Relaxed crystal structures

CuBS2 (I-42d), relaxed in B3LYP:
{"group": "I-42d", "cell": {"a": 5.102, "c": 9.086}, "sites": [["Cu", "4a", 0, 0, 0], ["B", "4b", 0, 0, 0.5], ["S", "8d", 0.3098, 0.25, 0.125]]}

Cu16InB15S32 (P-4), relaxed in B3LYP:
{"group": "P-4", "cell": {"a": 10.273, "c": 9.24}, "sites": [["In", "1a", 0, 0, 0], ["B", "1c", 0.5, 0.5, 0], ["B", "2g", 0, 0.5, 0.0008], ["B", "4h", 0.2534, 0.254, 0.502], ["B", "4h", 0.0066, 0.2629, 0.263], ["B", "4h", 0.5, 0.2532, 0.2492], ["Cu", "1b", 0, 0, 0.5], ["Cu", "1d", 0.5, 0.5, 0.5], ["Cu", "2g", 0, 0.5, 0.5169], ["Cu", "4h", 0.2546, 0.2549, -0.0037], ["Cu", "4h", 0.254, -0.0067, 0.2605], ["Cu", "4h", 0.2499, 0.4993, 0.2479], ["S", "4h", 0.1158, 0.1491, 0.1548], ["S", "4h", 0.5946, 0.1254, 0.1267], ["S", "4h", 0.0931, 0.6241, 0.1261], ["S", "4h", 0.5942, 0.6236, 0.1237], ["S", "4h", 0.1617, 0.1228, 0.621], ["S", "4h", 0.643, 0.1265, 0.6118], ["S", "4h", 0.1616, 0.6239, 0.6259], ["S", "4h", 0.6514, 0.6247, 0.6282]]}

LuCu16B15S32 (P-4), relaxed in B3LYP:
{"group": "P-4", "cell": {"a": 10.269, "c": 9.289}, "sites": [["Lu", "1a", 0, 0, 0], ["B", "1c", 0.5, 0.5, 0], ["B", "2g", 0, 0.5, 0.0015], ["B", "4h", 0.2538, 0.2549, 0.5022], ["B", "4h", 0.0084, 0.2671, 0.2675], ["B", "4h", 0.4998, 0.2532, 0.2488], ["Cu", "1b", 0, 0, 0.5], ["Cu", "1d", 0.5, 0.5, 0.5], ["Cu", "2g", 0, 0.5, 0.5225], ["Cu", "4h", 0.2544, 0.2525, -0.0049], ["Cu", "4h", 0.2493, -0.006, 0.2569], ["Cu", "4h", 0.2507, 0.4983, 0.2482], ["S", "4h", 0.1154, 0.1544, 0.1584], ["S", "4h", 0.595, 0.1251, 0.1267], ["S", "4h", 0.0931, 0.6227, 0.1277], ["S", "4h", 0.5944, 0.624, 0.1228], ["S", "4h", 0.1635, 0.1223, 0.6201], ["S", "4h", 0.6396, 0.1266, 0.6073], ["S", "4h", 0.1623, 0.6249, 0.6275], ["S", "4h", 0.6508, 0.6243, 0.6289]]}

TlCu16B15S32 (P-4), relaxed in B3LYP:
{"group": "P-4", "cell": {"a": 10.281, "c": 9.253}, "sites": [["Tl", "1a", 0, 0, 0], ["B", "1c", 0.5, 0.5, 0], ["B", "2g", 0, 0.5, 0.0008], ["B", "4h", 0.2538, 0.2544, 0.5022], ["B", "4h", 0.0071, 0.2639, 0.2639], ["B", "4h", 0.5001, 0.2536, 0.2491], ["Cu", "1b", 0, 0, 0.5], ["Cu", "1d", 0.5, 0.5, 0.5], ["Cu", "2g", 0, 0.5, 0.5184], ["Cu", "4h", 0.2545, 0.2554, -0.0034], ["Cu", "4h", 0.2552, -0.0075, 0.2625], ["Cu", "4h", 0.2497, 0.4995, 0.2475], ["S", "4h", 0.1189, 0.1514, 0.159], ["S", "4h", 0.5946, 0.1255, 0.1269], ["S", "4h", 0.0929, 0.6242, 0.1259], ["S", "4h", 0.5941, 0.6234, 0.1236], ["S", "4h", 0.1624, 0.1227, 0.6206], ["S", "4h", 0.642, 0.1267, 0.6107], ["S", "4h", 0.1625, 0.6234, 0.6257], ["S", "4h", 0.6509, 0.6248, 0.6286]]}

Cu16InB15S32 (P-4), relaxed in r2SCAN:
{"group": "P-4", "cell": {"a": 10.037, "c": 9.192}, "sites": [["In", "1a", 0, 0, 0], ["B", "1c", 0.5, 0.5, 0], ["B", "2g", 0, 0.5, 0.0003], ["B", "4h", 0.2531, 0.2538, 0.5018], ["B", "4h", 0.0065, 0.2626, 0.2627], ["B", "4h", 0.4999, 0.253, 0.2491], ["Cu", "1b", 0, 0, 0.5], ["Cu", "1d", 0.5, 0.5, 0.5], ["Cu", "2g", 0, 0.5, 0.5168], ["Cu", "4h", 0.2549, 0.2546, -0.0054], ["Cu", "4h", 0.2539, -0.0066, 0.2609], ["Cu", "4h", 0.25, 0.4993, 0.2472], ["S", "4h", 0.1199, 0.1492, 0.1541], ["S", "4h", 0.5981, 0.1252, 0.1269], ["S", "4h", 0.0965, 0.6243, 0.126], ["S", "4h", 0.5976, 0.6236, 0.1236], ["S", "4h", 0.1577, 0.1227, 0.6213], ["S", "4h", 0.6397, 0.1266, 0.6126], ["S", "4h", 0.1581, 0.6238, 0.6256], ["S", "4h", 0.6481, 0.6247, 0.628]]}

Cu15CdZnB15S32 (P1), relaxed in B3LYP:
{"group": "P1", "cell": {"a": 10.286, "b": 10.262, "c": 9.275, "alpha": 90.06, "beta": 89.95, "gamma": 90.02}, "sites": [["Cd", "1a", -0.0046, -0.004, -0.0066], ["B", "1a", 0.4999, 0.5, -0.0004], ["B", "1a", -0.0001, 0.4997, 0.0002], ["B", "1a", 0.5007, 0.0031, -0.0034], ["B", "1a", 0.251, 0.2548, 0.5048], ["B", "1a", -0.2536, -0.2545, 0.5023], ["B", "1a", 0.2569, -0.2541, 0.5008], ["B", "1a", -0.2541, 0.2541, 0.4978], ["B", "1a", 0.0084, 0.2628, 0.2652], ["B", "1a", -0.0123, -0.2645, 0.2595], ["B", "1a", 0.2638, -0.0096, -0.2628], ["B", "1a", -0.2637, 0.0106, -0.2635], ["B", "1a", 0.502, 0.2538, 0.2455], ["B", "1a", 0.5002, -0.2554, 0.2521], ["B", "1a", 0.2531, 0.5001, -0.2488], ["B", "1a", -0.2532, 0.5002, -0.249], ["Cu", "1a", -0.0035, 0.0007, 0.5028], ["Cu", "1a", 0.5007, 0.4991, 0.5006], ["Cu", "1a", 0.0003, 0.5004, 0.5186], ["Cu", "1a", 0.5032, -0.0008, 0.4825], ["Cu", "1a", 0.2533, 0.2551, -0.0039], ["Cu", "1a", -0.2536, -0.2541, -0.0024], ["Cu", "1a", 0.2533, -0.255, 0.0019], ["Cu", "1a", -0.2535, 0.2539, 0.0022], ["Zn", "1a", 0.2495, -0.001, 0.2616], ["Cu", "1a", -0.2516, 0.0065, 0.2595], ["Cu", "1a", -0.0066, -0.2508, -0.2592], ["Cu", "1a", 0.0054, 0.252, -0.2606], ["Cu", "1a", 0.2489, 0.4988, 0.2474], ["Cu", "1a", -0.2493, 0.5009, 0.2469], ["Cu", "1a", 0.5002, -0.2497, -0.2467], ["Cu", "1a", 0.5015, 0.2509, -0.2479], ["S", "1a", 0.1127, 0.1493, 0.1513], ["S", "1a", -0.1166, -0.1499, 0.1564], ["S", "1a", 0.1521, -0.1163, -0.1563], ["S", "1a", -0.1513, 0.1173, -0.1576], ["S", "1a", 0.5957, 0.1254, 0.1263], ["S", "1a", 0.4048, -0.1258, 0.1264], ["S", "1a", 0.125, 0.4048, -0.1278], ["S", "1a", -0.1253, 0.595, -0.127], ["S", "1a", 0.0924, 0.6237, 0.1259], ["S", "1a", -0.0919, 0.3751, 0.1261], ["S", "1a", 0.6233, -0.092, -0.1257], ["S", "1a", 0.3763, 0.0942, -0.1265], ["S", "1a", 0.5934, 0.6242, 0.1234], ["S", "1a", 0.4056, 0.3761, 0.123], ["S", "1a", 0.6239, 0.406, -0.123], ["S", "1a", 0.3765, 0.5941, -0.1234], ["S", "1a", 0.1622, 0.122, 0.6208], ["S", "1a", -0.1634, -0.1228, 0.6214], ["S", "1a", 0.1225, -0.1629, 0.3821], ["S", "1a", -0.1228, 0.1622, 0.3792], ["S", "1a", 0.6417, 0.1276, 0.6098], ["S", "1a", 0.3598, -0.1263, 0.6102], ["S", "1a", 0.1268, 0.3576, 0.3901], ["S", "1a", -0.1262, 0.6418, 0.3898], ["S", "1a", 0.1625, 0.624, 0.6263], ["S", "1a", -0.1624, 0.377, 0.6252], ["S", "1a", 0.6238, -0.1628, 0.3737], ["S", "1a", 0.3784, 0.1629, 0.3762], ["S", "1a", 0.6509, 0.6247, 0.6287], ["S", "1a", 0.3487, 0.375, 0.6287], ["S", "1a", 0.6245, 0.349, 0.3703], ["S", "1a", 0.375, 0.6497, 0.3723]]}

AgCu15InB15S32 (P-4), relaxed in B3LYP:
{"group": "P-4", "cell": {"a": 10.328, "c": 9.224}, "sites": [["In", "1a", 0, 0, 0], ["B", "1c", 0.5, 0.5, 0], ["B", "2g", 0, 0.5, -0.0013], ["B", "4h", 0.257, 0.2564, 0.5034], ["B", "4h", 0.0059, 0.266, 0.2617], ["B", "4h", 0.4999, 0.2539, 0.249], ["Ag", "1b", 0, 0, 0.5], ["Cu", "1d", 0.5, 0.5, 0.5], ["Cu", "2g", 0, 0.5, 0.5171], ["Cu", "4h", 0.2542, 0.2553, -0.003], ["Cu", "4h", 0.2552, -0.0042, 0.2606], ["Cu", "4h", 0.2497, 0.4989, 0.2469], ["S", "4h", 0.1143, 0.1498, 0.1553], ["S", "4h", 0.5944, 0.1256, 0.1277], ["S", "4h", 0.0925, 0.6226, 0.1239], ["S", "4h", 0.594, 0.6237, 0.123], ["S", "4h", 0.17, 0.13, 0.6286], ["S", "4h", 0.6426, 0.1268, 0.611], ["S", "4h", 0.1631, 0.6232, 0.6256], ["S", "4h", 0.6489, 0.6224, 0.6287]]}

LiCu15InB15S32 (P-4), relaxed in B3LYP:
{"group": "P-4", "cell": {"a": 10.293, "c": 9.212}, "sites": [["In", "1a", 0, 0, 0], ["B", "1c", 0.5, 0.5, 0], ["B", "2g", 0, 0.5, 0.0002], ["B", "4h", 0.2549, 0.255, 0.5021], ["B", "4h", 0.0062, 0.2639, 0.2637], ["B", "4h", 0.5003, 0.2534, 0.2489], ["Li", "1b", 0, 0, 0.5], ["Cu", "1d", 0.5, 0.5, 0.5], ["Cu", "2g", 0, 0.5, 0.5175], ["Cu", "4h", 0.254, 0.2546, -0.0028], ["Cu", "4h", 0.253, -0.0078, 0.2625], ["Cu", "4h", 0.2501, 0.4992, 0.2472], ["S", "4h", 0.115, 0.1487, 0.1565], ["S", "4h", 0.595, 0.1253, 0.127], ["S", "4h", 0.093, 0.6239, 0.1255], ["S", "4h", 0.5939, 0.6238, 0.1233], ["S", "4h", 0.1647, 0.1238, 0.6197], ["S", "4h", 0.6423, 0.127, 0.6116], ["S", "4h", 0.1622, 0.6234, 0.6264], ["S", "4h", 0.6504, 0.6241, 0.6285]]}

LiCu15InB15S32 (P1), relaxed in B3LYP:
{"group": "P1", "cell": {"a": 10.29, "b": 10.295, "c": 9.211, "alpha": 89.98, "beta": 90.05, "gamma": 89.93}, "sites": [["In", "1a", 0, 0.0006, 0.002], ["B", "1a", 0.4999, 0.5003, -0.0002], ["B", "1a", -0.0003, 0.4998, 0.0006], ["B", "1a", 0.5007, -0.0003, -0.0004], ["B", "1a", 0.2536, 0.2557, 0.5017], ["B", "1a", -0.2537, -0.2542, 0.5022], ["B", "1a", 0.2528, -0.2545, 0.4974], ["B", "1a", -0.2541, 0.2536, 0.4983], ["B", "1a", 0.0059, 0.2643, 0.2632], ["B", "1a", -0.0084, -0.2646, 0.2635], ["B", "1a", 0.2626, -0.0064, -0.2633], ["B", "1a", -0.2626, 0.0065, -0.263], ["B", "1a", 0.5011, 0.2547, 0.2491], ["B", "1a", 0.5007, -0.2535, 0.2486], ["B", "1a", 0.253, 0.5001, -0.2485], ["B", "1a", -0.2534, 0.5, -0.249], ["Cu", "1a", 0.0004, -0.0012, 0.498], ["Cu", "1a", 0.4999, 0.5002, 0.5004], ["Cu", "1a", -0.0006, 0.5004, 0.5179], ["Cu", "1a", 0.4993, 0.0016, 0.4819], ["Cu", "1a", 0.2535, 0.2533, -0.0016], ["Cu", "1a", -0.2551, -0.2551, -0.0042], ["Cu", "1a", 0.2554, -0.2534, 0.0054], ["Cu", "1a", -0.2548, 0.2547, 0.0032], ["Li", "1a", 0.2553, -0.004, 0.2689], ["Cu", "1a", -0.2538, 0.0065, 0.2609], ["Cu", "1a", -0.0067, -0.2536, -0.2598], ["Cu", "1a", 0.0072, 0.2538, -0.2606], ["Cu", "1a", 0.2499, 0.4995, 0.2472], ["Cu", "1a", -0.2502, 0.5004, 0.2476], ["Cu", "1a", 0.4984, -0.2494, -0.2486], ["Cu", "1a", 0.5007, 0.2496, -0.2476], ["S", "1a", 0.1151, 0.1489, 0.1589], ["S", "1a", -0.1166, -0.1498, 0.1546], ["S", "1a", 0.1491, -0.1149, -0.1541], ["S", "1a", -0.1486, 0.1155, -0.1547], ["S", "1a", 0.5952, 0.1259, 0.1267], ["S", "1a", 0.4074, -0.1254, 0.1276], ["S", "1a", 0.1255, 0.405, -0.1261], ["S", "1a", -0.1255, 0.5944, -0.1269], ["S", "1a", 0.0922, 0.6238, 0.1257], ["S", "1a", -0.0936, 0.3764, 0.1259], ["S", "1a", 0.6241, -0.0929, -0.1266], ["S", "1a", 0.3758, 0.0929, -0.1257], ["S", "1a", 0.5945, 0.623, 0.1235], ["S", "1a", 0.4061, 0.3767, 0.1231], ["S", "1a", 0.6234, 0.4061, -0.1239], ["S", "1a", 0.376, 0.5947, -0.1233], ["S", "1a", 0.162, 0.123, 0.6195], ["S", "1a", -0.1616, -0.1229, 0.6209], ["S", "1a", 0.1203, -0.1652, 0.3782], ["S", "1a", -0.1229, 0.1625, 0.3794], ["S", "1a", 0.6431, 0.1265, 0.6117], ["S", "1a", 0.3557, -0.1259, 0.6099], ["S", "1a", 0.126, 0.3584, 0.3885], ["S", "1a", -0.128, 0.6419, 0.3884], ["S", "1a", 0.1613, 0.6238, 0.6267], ["S", "1a", -0.1619, 0.376, 0.6265], ["S", "1a", 0.6236, -0.1618, 0.3746], ["S", "1a", 0.377, 0.1649, 0.3733], ["S", "1a", 0.6511, 0.625, 0.6286], ["S", "1a", 0.3485, 0.3757, 0.6289], ["S", "1a", 0.6253, 0.3495, 0.372], ["S", "1a", 0.3753, 0.651, 0.3715]]}
